Relaxed structures from a DFT study of interstitial C at the metastable form of the coincidence interface of C54 TiSi2(001) with N-terminated wurtzite AlN(000-1)

They can include metastable forms and reference structures, such as a clean host or a free molecule. Learned potentials proposed many of the starting structures, and made any amorphous part.

A slab (Al36N36Si54Ti27, net moment 5 μB), relaxed in r2SCAN with the first 30 atoms held:
153
Lattice="9.5153 0 0 4.7153 8.2648 0 0 0 36.88" pbc="T T F"
N 11.171 5.067 13.536
N 3.264 2.288 13.556
N 4.846 5.055 13.551
N 8.016 5.071 13.63
N 9.573 7.799 13.648
N 6.41 7.801 13.685
N 6.425 2.31 13.767
N 9.617 2.317 13.761
N 12.746 7.788 13.779
Al 3.284 0.491 14.213
Al 4.761 3.267 14.203
Al 11.278 3.281 14.186
Al 6.401 5.943 14.205
Al 12.765 5.861 14.19
Al 9.617 5.959 14.163
Al 6.406 0.45 14.312
Al 9.639 0.461 14.348
Al 8.016 3.275 14.295
Si 3.304 4.128 16.388
Si 3.281 1.24 16.669
Si 5.774 5.519 16.674
Si 10.285 5.495 16.679
Si 0.882 0.023 16.814
Si 5.889 0.046 16.786
Ti 5.778 2.685 16.751
Ti 10.445 2.698 16.806
Si 8.1 3.957 16.783
Ti 8.064 6.863 16.813
Ti 12.829 6.898 16.798
Si 8.169 1.311 16.921
N 3.281 0.466 6.531
N 8.023 3.221 6.505
N 12.767 5.976 6.549
N 6.448 0.47 6.56
N 9.622 0.468 6.553
N 4.853 3.221 6.563
N 11.199 3.223 6.577
N 6.423 5.971 6.571
N 9.594 5.977 6.571
Al 3.302 2.256 6.871
Al 9.554 2.332 6.881
Al 6.463 2.351 6.866
Al 4.784 5.047 6.873
Al 8.051 5.012 6.861
Al 11.195 5.111 6.869
Al 6.46 7.841 6.88
Al 9.53 7.798 6.862
Al 12.751 7.755 6.884
N 3.254 2.317 8.841
N 6.437 2.277 8.834
N 9.621 2.282 8.829
N 11.174 5.029 8.848
N 4.862 5.053 8.842
N 7.988 5.059 8.838
N 6.375 7.802 8.826
N 9.612 7.826 8.839
N 12.752 7.849 8.829
Al 3.277 0.463 9.232
Al 9.588 5.98 9.242
Al 12.769 5.984 9.218
Al 6.456 0.473 9.346
Al 9.615 0.468 9.349
Al 4.86 3.214 9.27
Al 8.018 3.213 9.265
Al 11.187 3.212 9.316
Al 6.423 5.978 9.319
N 3.271 0.452 11.197
N 4.866 3.211 11.213
N 11.179 3.21 11.233
N 6.43 5.989 11.233
N 9.585 5.985 11.195
N 12.77 5.999 11.188
N 6.462 0.471 11.293
N 9.615 0.471 11.292
N 8.024 3.21 11.254
Al 11.177 5.069 11.627
Al 3.269 2.288 11.656
Al 4.838 5.059 11.651
Al 8.015 5.062 11.69
Al 6.417 7.811 11.743
Al 9.57 7.805 11.699
Al 6.436 2.309 11.754
Al 9.611 2.307 11.771
Al 12.754 7.797 11.775
Si 4.47 3.388 18.814
Ti 11.666 4.773 18.779
Ti 4.54 0.639 18.87
Si 2.23 2.041 18.873
Si 6.929 2.029 18.921
Si 9.269 3.377 18.927
Ti 6.906 4.779 18.888
Si 4.564 6.164 18.871
Si 9.326 6.169 18.887
Si 6.84 7.519 18.906
Si 11.614 7.512 18.918
Ti 9.31 0.636 19.023
Ti 6.937 0.631 21.047
Ti 2.162 0.652 21.033
Si 4.573 2.059 21
Si 2.113 3.393 20.999
Si 6.881 3.383 21.039
Ti 4.535 4.761 21.012
Ti 9.28 4.788 21.042
Si 11.705 6.133 21.004
Si 6.937 6.169 21.044
Si 9.233 7.528 21.026
Si 9.323 2.056 21.078
Si 4.486 7.474 21.078
Si 5.692 1.333 23.127
Ti 10.463 6.822 23.135
Si 0.948 1.316 23.163
Ti 3.348 2.719 23.156
Ti 8.107 2.723 23.185
Si 5.759 4.11 23.157
Si 10.525 4.099 23.152
Si 3.307 5.435 23.16
Si 8.055 5.442 23.181
Ti 5.71 6.827 23.19
Si 8.098 8.234 23.154
Si 12.864 8.227 23.178
Si 10.451 8.241 25.212
Si 3.305 1.325 25.279
Si 8.071 1.332 25.327
Ti 5.716 2.702 25.274
Ti 10.48 2.701 25.283
Si 3.373 4.113 25.339
Si 5.724 5.405 25.325
Si 10.479 5.441 25.297
Ti 12.877 6.827 25.296
Ti 8.082 6.855 25.305
Si 5.694 8.256 25.292
Si 8.128 4.101 25.364
Si 11.595 7.633 27.272
Ti 4.482 0.558 27.38
Si 6.788 1.91 27.412
Si 9.425 3.44 27.402
Si 9.374 6.159 27.429
Si 6.776 7.619 27.442
Ti 9.25 0.655 27.498
Si 2.173 1.939 27.464
Si 4.52 3.295 27.45
Si 4.732 6.171 27.458
Ti 6.959 4.774 27.57
Ti 11.724 4.907 27.558
Si 8.071 2.618 29.186
Si 7.958 6.729 29.317
Si 12.967 6.993 29.298
Si 4.646 2.031 29.538
Si 2.276 3.163 29.547
Ti 4.578 4.622 29.544
Ti 10.419 7.474 29.466
Ti 9.405 4.701 29.573
Si 11.718 5.354 30.389

A slab (Al36CN36Si54Ti27, net moment 5 μB), relaxed in r2SCAN with the first 30 atoms held:
154
Lattice="9.5153 0 0 4.7153 8.2648 0 0 0 36.88" pbc="T T F"
N 11.171 5.067 13.536
N 3.264 2.288 13.556
N 4.846 5.055 13.551
N 8.016 5.071 13.63
N 9.573 7.799 13.648
N 6.41 7.801 13.685
N 6.425 2.31 13.767
N 9.617 2.317 13.761
N 12.746 7.788 13.779
Al 3.284 0.491 14.213
Al 4.761 3.267 14.203
Al 11.278 3.281 14.186
Al 6.401 5.943 14.205
Al 12.765 5.861 14.19
Al 9.617 5.959 14.163
Al 6.406 0.45 14.312
Al 9.639 0.461 14.348
Al 8.016 3.275 14.295
Si 3.304 4.128 16.388
Si 3.281 1.24 16.669
Si 5.774 5.519 16.674
Si 10.285 5.495 16.679
Si 0.882 0.023 16.814
Si 5.889 0.046 16.786
Ti 5.778 2.685 16.751
Ti 10.445 2.698 16.806
Si 8.1 3.957 16.783
Ti 8.064 6.863 16.813
Ti 12.829 6.898 16.798
Si 8.169 1.311 16.921
N 3.279 0.467 6.528
N 8.025 3.222 6.499
N 12.767 5.977 6.546
N 6.453 0.467 6.555
N 9.625 0.471 6.556
N 4.849 3.221 6.575
N 11.194 3.221 6.564
N 6.425 5.976 6.56
N 9.597 5.973 6.577
Al 3.225 2.26 6.865
Al 6.496 2.332 6.88
Al 9.591 2.357 6.859
Al 7.979 5.006 6.864
Al 11.238 5.039 6.869
Al 4.817 5.105 6.871
Al 6.461 7.809 6.862
Al 9.531 7.844 6.881
Al 12.756 7.754 6.882
N 3.281 2.315 8.841
N 6.425 2.283 8.828
N 9.604 2.274 8.834
N 4.851 5.032 8.841
N 8.019 5.063 8.835
N 11.156 5.059 8.845
N 6.374 7.817 8.83
N 9.612 7.804 8.83
N 12.752 7.849 8.829
Al 3.274 0.463 9.231
Al 12.764 5.985 9.218
Al 6.458 0.469 9.345
Al 9.615 0.472 9.348
Al 4.858 3.211 9.316
Al 8.025 3.212 9.264
Al 11.183 3.213 9.252
Al 6.425 5.982 9.272
Al 9.59 5.978 9.312
N 3.276 0.451 11.196
N 4.869 3.21 11.234
N 11.181 3.212 11.206
N 6.431 5.987 11.211
N 9.585 5.987 11.223
N 12.771 5.998 11.188
N 6.461 0.471 11.289
N 9.614 0.469 11.295
N 8.021 3.211 11.253
Al 11.183 5.06 11.629
Al 3.262 2.289 11.653
Al 4.843 5.064 11.65
Al 8.007 5.061 11.694
Al 6.417 7.807 11.733
Al 9.57 7.811 11.714
Al 6.439 2.308 11.765
Al 9.615 2.309 11.755
Al 12.756 7.797 11.775
Si 4.469 3.387 18.817
Ti 11.666 4.774 18.779
Ti 4.541 0.64 18.873
Si 2.231 2.043 18.875
Si 6.93 2.029 18.923
Si 9.269 3.375 18.926
Ti 6.906 4.777 18.888
Si 4.564 6.165 18.872
Si 9.328 6.169 18.887
Si 6.84 7.52 18.904
Si 11.615 7.513 18.919
Ti 9.311 0.638 19.02
Ti 2.162 0.651 21.03
Si 4.574 2.06 21.01
Si 2.111 3.394 21
Si 6.883 3.379 21.04
Ti 4.536 4.761 21.014
Ti 9.282 4.787 21.04
Si 11.703 6.134 21.008
Si 6.94 6.171 21.04
Si 9.238 7.522 21.03
Ti 6.931 0.634 21.05
Si 9.324 2.059 21.078
Si 4.479 7.474 21.073
Si 5.692 1.333 23.15
Si 8.103 8.234 23.148
Si 0.949 1.306 23.161
Ti 3.344 2.728 23.166
Ti 8.105 2.715 23.193
Si 5.756 4.101 23.16
Si 10.529 4.114 23.16
Si 3.303 5.434 23.158
Si 8.054 5.437 23.167
Ti 5.71 6.836 23.181
Ti 10.467 6.829 23.154
Si 12.869 8.238 23.169
Si 10.443 8.247 25.248
Si 3.297 1.327 25.262
Ti 5.716 2.712 25.304
Ti 10.482 2.71 25.265
Si 8.13 4.096 25.344
Si 5.705 5.401 25.292
Si 10.439 5.455 25.348
Ti 8.085 6.829 25.29
Ti 12.811 6.842 25.273
Si 5.72 8.234 25.303
Si 8.081 1.307 25.35
Si 3.374 4.13 25.373
Si 4.542 6.198 27.319
Ti 4.417 0.596 27.388
Si 6.821 1.883 27.425
Si 2.267 2.23 27.379
Si 9.383 3.407 27.377
Si 6.806 7.316 27.408
Si 11.538 7.656 27.39
Ti 9.403 0.651 27.522
Si 9.235 6.164 27.513
Si 4.588 3.422 27.58
Ti 6.926 4.7 27.551
Ti 11.679 4.891 27.612
C 2.162 0.646 28.306
Si 8.191 2.452 29.192
Si 12.825 7.217 29.394
Ti 4.855 5.136 29.496
Si 3.233 3.159 29.606
Ti 9.479 4.572 29.575
Ti 10.165 7.266 29.563
Si 7.653 6.236 29.663
Si 3.261 0.525 29.794
Si 11.856 5.298 30.326

A slab (Al36N36Si54Ti27, net moment 4.3 μB), relaxed in r2SCAN with the first 30 atoms held:
153
Lattice="9.5153 0 0 4.7153 8.2648 0 0 0 36.88" pbc="T T F"
N 11.171 5.067 13.536
N 3.264 2.288 13.556
N 4.846 5.055 13.551
N 8.016 5.071 13.63
N 9.573 7.799 13.648
N 6.41 7.801 13.685
N 6.425 2.31 13.767
N 9.617 2.317 13.761
N 12.746 7.788 13.779
Al 3.284 0.491 14.213
Al 4.761 3.267 14.203
Al 11.278 3.281 14.186
Al 6.401 5.943 14.205
Al 12.765 5.861 14.19
Al 9.617 5.959 14.163
Al 6.406 0.45 14.312
Al 9.639 0.461 14.348
Al 8.016 3.275 14.295
Si 3.304 4.128 16.388
Si 3.281 1.24 16.669
Si 5.774 5.519 16.674
Si 10.285 5.495 16.679
Si 0.882 0.023 16.814
Si 5.889 0.046 16.786
Ti 5.778 2.685 16.751
Ti 10.445 2.698 16.806
Si 8.1 3.957 16.783
Ti 8.064 6.863 16.813
Ti 12.829 6.898 16.798
Si 8.169 1.311 16.921
N 3.279 0.467 6.529
N 8.025 3.222 6.501
N 12.767 5.977 6.546
N 6.453 0.467 6.555
N 9.625 0.471 6.556
N 4.849 3.222 6.576
N 11.194 3.221 6.564
N 6.425 5.976 6.559
N 9.597 5.973 6.577
Al 3.226 2.26 6.866
Al 6.496 2.332 6.88
Al 9.591 2.356 6.86
Al 7.979 5.007 6.864
Al 11.238 5.04 6.869
Al 4.817 5.105 6.87
Al 6.461 7.808 6.862
Al 9.531 7.844 6.882
Al 12.756 7.755 6.882
N 3.281 2.315 8.842
N 6.425 2.283 8.828
N 9.604 2.274 8.834
N 4.851 5.032 8.841
N 8.019 5.063 8.835
N 11.156 5.059 8.845
N 6.374 7.818 8.83
N 9.612 7.805 8.83
N 12.752 7.849 8.829
Al 3.273 0.463 9.231
Al 12.764 5.985 9.218
Al 6.458 0.47 9.345
Al 9.615 0.472 9.348
Al 4.858 3.212 9.316
Al 8.025 3.212 9.264
Al 11.183 3.213 9.252
Al 6.425 5.982 9.271
Al 9.59 5.978 9.311
N 3.276 0.451 11.196
N 4.869 3.21 11.234
N 11.181 3.212 11.206
N 6.431 5.987 11.211
N 9.585 5.987 11.223
N 12.77 5.998 11.188
N 6.461 0.472 11.289
N 9.614 0.469 11.295
N 8.021 3.211 11.253
Al 11.184 5.06 11.629
Al 3.262 2.289 11.653
Al 4.843 5.064 11.65
Al 8.006 5.061 11.694
Al 6.417 7.807 11.733
Al 9.57 7.811 11.714
Al 6.439 2.308 11.765
Al 9.615 2.309 11.755
Al 12.756 7.797 11.775
Si 4.469 3.387 18.815
Ti 11.667 4.773 18.779
Ti 4.54 0.64 18.872
Si 2.231 2.044 18.877
Si 6.929 2.031 18.921
Si 9.27 3.378 18.928
Ti 6.905 4.779 18.887
Si 4.564 6.165 18.871
Si 9.328 6.169 18.888
Si 6.841 7.52 18.906
Si 11.614 7.512 18.917
Ti 9.311 0.639 19.02
Ti 6.934 0.632 21.044
Ti 2.164 0.65 21.034
Si 4.573 2.06 21.005
Si 2.112 3.395 21.002
Si 6.879 3.383 21.037
Ti 4.536 4.762 21.012
Ti 9.281 4.789 21.046
Si 11.704 6.132 21.006
Si 6.941 6.169 21.046
Si 9.232 7.527 21.033
Si 9.327 2.056 21.076
Si 4.488 7.476 21.072
Si 5.693 1.321 23.134
Ti 10.469 6.823 23.144
Si 0.949 1.305 23.168
Ti 3.347 2.723 23.162
Ti 8.109 2.725 23.175
Si 5.763 4.114 23.156
Si 10.527 4.12 23.164
Si 3.305 5.436 23.163
Si 8.055 5.45 23.194
Ti 5.707 6.831 23.185
Si 8.104 8.231 23.164
Si 12.863 8.221 23.164
Si 10.474 8.222 25.231
Si 3.317 1.337 25.297
Si 8.105 1.325 25.298
Ti 5.729 2.699 25.268
Ti 10.481 2.71 25.268
Si 8.145 4.095 25.34
Si 5.718 5.421 25.32
Ti 12.87 6.841 25.295
Ti 8.082 6.864 25.342
Si 5.727 8.245 25.298
Si 3.369 4.104 25.358
Si 10.465 5.468 25.357
Ti 4.577 0.629 27.353
Si 2.116 1.913 27.399
Si 6.892 1.904 27.35
Si 4.632 3.424 27.428
Si 9.434 3.447 27.407
Si 4.689 6.227 27.433
Si 11.588 7.599 27.373
Ti 9.289 0.654 27.469
Ti 6.949 4.752 27.523
Si 9.273 6.19 27.487
Ti 11.729 4.837 27.578
Si 6.876 7.622 27.572
Si 8.142 2.53 29.17
Si 3.295 2.683 29.296
Si 12.929 6.974 29.381
Ti 4.779 4.796 29.529
Ti 10.333 7.152 29.549
Si 3.454 0.279 29.645
Ti 9.316 4.716 29.551
Si 7.268 6.307 29.707
Si 11.842 5.052 30.247
